Relaxed structures from a DFT study of atomic H adsorbed on bare Rh(111)

They can include metastable forms and reference structures, such as a clean host or a free molecule. Learned potentials proposed many of the starting structures, and made any amorphous part.

A slab (HRh64), relaxed in rev-vdW-DF2 with the first 32 atoms held:
65
Lattice="10.7806 0 0 -5.3903 9.3363 0 0 0 23.1426" pbc="T T F"
Rh 0 1.556 5.031
Rh 2.696 1.556 5.031
Rh 5.39 1.556 5.031
Rh 8.086 1.556 5.031
Rh -1.347 3.89 5.031
Rh 1.347 3.89 5.031
Rh 4.043 3.89 5.031
Rh 6.737 3.89 5.031
Rh -2.696 6.224 5.031
Rh 0 6.224 5.031
Rh 2.696 6.224 5.031
Rh 5.39 6.224 5.031
Rh -4.043 8.559 5.031
Rh -1.347 8.559 5.031
Rh 1.347 8.559 5.031
Rh 4.043 8.559 5.031
Rh 1.347 0.778 7.232
Rh 4.043 0.778 7.232
Rh 6.737 0.778 7.232
Rh 9.433 0.778 7.232
Rh 0 3.112 7.232
Rh 2.696 3.112 7.232
Rh 5.39 3.112 7.232
Rh 8.086 3.112 7.232
Rh -1.347 5.447 7.232
Rh 1.347 5.447 7.232
Rh 4.043 5.447 7.232
Rh 6.738 5.447 7.232
Rh -2.696 7.78 7.232
Rh 0 7.78 7.232
Rh 2.696 7.78 7.232
Rh 5.39 7.78 7.232
Rh 2.689 0.003 9.394
Rh 5.385 0.005 9.398
Rh 8.08 0.005 9.395
Rh 10.774 0.005 9.397
Rh 1.34 2.338 9.396
Rh 4.039 2.337 9.396
Rh 6.734 2.339 9.403
Rh 9.425 2.338 9.401
Rh -0.007 4.67 9.395
Rh 2.69 4.671 9.396
Rh 5.387 4.67 9.394
Rh 8.079 4.669 9.403
Rh -1.354 7.004 9.398
Rh 1.343 7.005 9.396
Rh 4.037 7.005 9.396
Rh 6.734 7.004 9.396
Rh 8.08 1.532 11.585
Rh 0.004 1.554 11.566
Rh 2.688 1.561 11.56
Rh 5.369 1.553 11.566
Rh -1.329 3.907 11.585
Rh 1.341 3.895 11.56
Rh 4.032 3.893 11.56
Rh 6.699 3.912 11.591
Rh -2.704 6.245 11.566
Rh -0.006 6.231 11.56
Rh 2.689 6.228 11.562
Rh 5.383 6.232 11.561
Rh -4.051 8.562 11.56
Rh -1.357 8.564 11.56
Rh 1.339 8.56 11.56
Rh 4.035 8.562 11.56
H 8.063 3.125 12.55

A slab (HRh64), relaxed in vdW-DF2 with the first 32 atoms held:
65
Lattice="11.1738 0 0 -5.5869 9.6768 0 0 0 23.9867" pbc="T T F"
Rh 0 1.612 5.214
Rh 2.794 1.612 5.214
Rh 5.587 1.612 5.214
Rh 8.381 1.612 5.214
Rh -1.396 4.032 5.214
Rh 1.396 4.032 5.214
Rh 4.19 4.032 5.214
Rh 6.983 4.032 5.214
Rh -2.794 6.451 5.214
Rh 0 6.451 5.214
Rh 2.794 6.451 5.214
Rh 5.587 6.451 5.214
Rh -4.19 8.871 5.214
Rh -1.396 8.871 5.214
Rh 1.396 8.871 5.214
Rh 4.19 8.871 5.214
Rh 1.396 0.806 7.495
Rh 4.19 0.806 7.495
Rh 6.983 0.806 7.495
Rh 9.777 0.806 7.495
Rh 0 3.226 7.495
Rh 2.794 3.226 7.495
Rh 5.587 3.226 7.495
Rh 8.381 3.226 7.495
Rh -1.396 5.645 7.495
Rh 1.396 5.645 7.495
Rh 4.19 5.645 7.495
Rh 6.983 5.645 7.495
Rh -2.794 8.064 7.495
Rh 0 8.064 7.495
Rh 2.794 8.064 7.495
Rh 5.587 8.064 7.495
Rh 2.789 0.003 9.731
Rh 5.583 0.004 9.736
Rh 8.376 0.006 9.736
Rh 11.167 0.004 9.735
Rh 1.39 2.423 9.734
Rh 4.188 2.421 9.734
Rh 6.981 2.424 9.745
Rh 9.769 2.424 9.742
Rh -0.007 4.84 9.736
Rh 2.789 4.841 9.735
Rh 5.586 4.839 9.734
Rh 8.375 4.839 9.745
Rh -1.402 7.259 9.736
Rh 1.393 7.26 9.735
Rh 4.185 7.26 9.735
Rh 6.98 7.259 9.734
Rh 0.01 1.607 11.986
Rh 2.787 1.617 11.981
Rh 5.561 1.607 11.986
Rh 8.379 1.576 12.014
Rh 1.391 4.037 11.982
Rh 4.179 4.033 11.982
Rh -1.365 4.052 12.014
Rh 6.935 4.06 12.024
Rh -2.802 6.477 11.986
Rh -0.005 6.458 11.982
Rh 2.788 6.454 11.983
Rh 5.58 6.46 11.983
Rh -4.197 8.874 11.981
Rh -1.406 8.876 11.983
Rh 1.388 8.871 11.982
Rh 4.183 8.873 11.982
H 8.347 3.245 12.919

A slab (HRh64), relaxed in RPBE with the first 32 atoms held:
65
Lattice="10.8985 0 0 -5.4492 9.4384 0 0 0 23.3956" pbc="T T F"
Rh 0 1.573 5.086
Rh 2.725 1.573 5.086
Rh 5.449 1.573 5.086
Rh 8.174 1.573 5.086
Rh -1.362 3.933 5.086
Rh 1.362 3.933 5.086
Rh 4.087 3.933 5.086
Rh 6.811 3.933 5.086
Rh -2.725 6.292 5.086
Rh 0 6.292 5.086
Rh 2.725 6.292 5.086
Rh 5.449 6.292 5.086
Rh -4.087 8.652 5.086
Rh -1.362 8.652 5.086
Rh 1.362 8.652 5.086
Rh 4.087 8.652 5.086
Rh 1.362 0.786 7.311
Rh 4.087 0.786 7.311
Rh 6.811 0.786 7.311
Rh 9.536 0.786 7.311
Rh 0 3.146 7.311
Rh 2.725 3.146 7.311
Rh 5.449 3.146 7.311
Rh 8.174 3.146 7.311
Rh -1.362 5.506 7.311
Rh 1.362 5.506 7.311
Rh 4.087 5.506 7.311
Rh 6.811 5.506 7.311
Rh -2.725 7.865 7.311
Rh 0 7.865 7.311
Rh 2.725 7.865 7.311
Rh 5.449 7.865 7.311
Rh 2.719 0.003 9.494
Rh 5.445 0.004 9.498
Rh 8.169 0.005 9.496
Rh 10.892 0.005 9.497
Rh 1.355 2.363 9.497
Rh 4.084 2.362 9.496
Rh 6.808 2.364 9.504
Rh 9.529 2.364 9.502
Rh -0.007 4.721 9.496
Rh 2.72 4.722 9.496
Rh 5.447 4.721 9.494
Rh 8.168 4.72 9.504
Rh -1.368 7.08 9.498
Rh 1.358 7.081 9.497
Rh 4.082 7.082 9.497
Rh 6.808 7.08 9.497
Rh 8.169 1.549 11.712
Rh 0.006 1.57 11.689
Rh 2.717 1.577 11.683
Rh 5.426 1.569 11.689
Rh -1.344 3.949 11.712
Rh 1.356 3.937 11.683
Rh 4.077 3.935 11.684
Rh 6.775 3.954 11.718
Rh -2.733 6.314 11.689
Rh -0.005 6.298 11.683
Rh 2.719 6.296 11.685
Rh 5.442 6.3 11.684
Rh -4.094 8.656 11.683
Rh -1.371 8.657 11.683
Rh 1.354 8.653 11.683
Rh 4.08 8.655 11.683
H 8.152 3.159 12.656
